Relaxed surfaces of CsAlZn2Te4 (Ima2)

Miller indices refer to the conventional cell with roughly a = 15.0 Å, b = 6.2 Å, c = 12.2 Å. A slab's termination, or an adsorbate's site, needn't be the most stable one. Unless it was free, the lattice is the bulk crystal's, which may come from another functional.

A (100) slab (12 Al, 12 Cs, 48 Te and 24 Zn atoms), relaxed in r2SCAN+rVV10 with the first 36 atoms held:
96
Lattice="12.0309 0 0 0 12.2121 0 0 0 39.7983" pbc="T T F"
Cs 10.553 1.315 15.996
Cs 4.538 1.738 15.996
Cs 10.553 7.421 15.996
Cs 4.538 7.844 15.996
Te 7.539 1.382 18.298
Te 1.523 1.671 18.298
Te 10.507 4.419 18.321
Te 4.492 4.74 18.321
Te 7.539 7.488 18.298
Te 1.523 7.777 18.298
Te 10.507 10.525 18.321
Te 4.492 10.846 18.321
Zn 2.718 0 19.899
Al 6.035 0 19.899
Zn 9.269 0 19.899
Al 0.02 3.053 19.899
Zn 3.253 3.053 19.899
Zn 8.733 3.053 19.899
Zn 2.718 6.106 19.899
Al 6.035 6.106 19.899
Zn 9.269 6.106 19.899
Al 0.02 9.159 19.899
Zn 3.253 9.159 19.899
Zn 8.733 9.159 19.899
Te 4.492 1.366 21.477
Te 10.507 1.687 21.477
Te 1.523 4.435 21.5
Te 7.539 4.724 21.5
Te 4.492 7.472 21.477
Te 10.507 7.793 21.477
Te 1.523 10.541 21.5
Te 7.539 10.83 21.5
Cs 4.538 4.368 23.802
Cs 10.553 4.791 23.802
Cs 4.538 10.474 23.802
Cs 10.553 10.897 23.802
Cs 10.551 4.75 8.268
Cs 4.536 10.515 8.268
Te 1.594 4.398 10.317
Te 7.487 4.682 10.333
Te 4.442 7.456 10.345
Te 10.457 7.809 10.345
Te 1.472 10.583 10.333
Te 7.609 10.868 10.317
Te 4.521 1.416 10.357
Te 10.537 1.637 10.357
Zn 2.765 0.004 11.921
Al 6.056 0.003 11.933
Al 0.04 3.05 11.933
Zn 8.781 3.05 11.921
Zn 2.699 6.099 11.946
Al 6.004 6.102 11.937
Zn 9.239 6.087 11.918
Zn 3.223 9.178 11.918
Zn 8.714 9.166 11.946
Al 12.02 9.164 11.937
Zn 9.286 0.01 11.97
Zn 3.271 3.043 11.97
Te 7.556 1.407 13.549
Te 1.541 1.646 13.549
Te 10.52 4.436 13.514
Te 7.533 7.481 13.538
Te 1.518 7.784 13.538
Te 4.504 10.829 13.514
Te 4.462 4.75 13.551
Te 10.477 10.515 13.551
Te 10.477 1.697 26.248
Te 4.462 7.462 26.248
Te 1.541 10.566 26.249
Te 7.556 10.805 26.249
Te 4.504 1.383 26.284
Te 1.518 4.428 26.26
Te 7.533 4.731 26.26
Te 10.52 7.776 26.284
Zn 3.271 9.169 27.828
Zn 9.286 12.202 27.828
Zn 3.223 3.034 27.88
Zn 8.714 3.046 27.852
Al 12.02 3.048 27.861
Zn 2.699 6.113 27.852
Al 6.004 6.111 27.861
Zn 9.239 6.125 27.88
Al 0.04 9.162 27.865
Zn 8.781 9.163 27.877
Zn 2.765 12.209 27.877
Al 6.056 12.209 27.865
Te 10.537 10.575 29.441
Te 4.521 10.796 29.441
Te 7.609 1.345 29.481
Te 1.472 1.629 29.465
Te 10.457 4.403 29.454
Te 4.442 4.756 29.453
Te 7.487 7.53 29.465
Te 1.594 7.814 29.481
Cs 4.536 1.697 31.53
Cs 10.551 7.462 31.53
